Relaxed crystal structures

MgZn4Se5 (I-4m2), relaxed in r2SCAN+rVV10:
{"group": "I-4m2", "cell": {"a": 4.022, "c": 28.576}, "sites": [["Mg", "2a", 0, 0, 0], ["Zn", "4e", 0, 0, 0.2012], ["Zn", "4e", 0, 0, 0.3965], ["Se", "2c", 0, 0.5, 0.25], ["Se", "4f", 0, 0.5, 0.0545], ["Se", "4f", 0, 0.5, 0.6524]]}

CaMg3Se4 (P4/mmm), relaxed in r2SCAN+rVV10:
{"group": "P4/mmm", "cell": {"a": 3.965, "c": 11.09}, "sites": [["Ca", "1a", 0, 0, 0], ["Mg", "1b", 0, 0, 0.5], ["Mg", "2h", 0.5, 0.5, 0.2561], ["Se", "1c", 0.5, 0.5, 0], ["Se", "1d", 0.5, 0.5, 0.5], ["Se", "2g", 0, 0, 0.2602]]}

MgCdZn2Se4 (R3m), relaxed in r2SCAN+rVV10:
{"group": "R3m", "cell": {"a": 4.108, "c": 40.642}, "sites": [["Mg", "3a", 0, 0, 0], ["Zn", "3a", 0, 0, 0.7487], ["Cd", "3a", 0, 0, 0.5011], ["Zn", "3a", 0, 0, 0.2512], ["Se", "3a", 0, 0, 0.0632], ["Se", "3a", 0, 0, 0.8085], ["Se", "3a", 0, 0, 0.5659], ["Se", "3a", 0, 0, 0.3113]]}
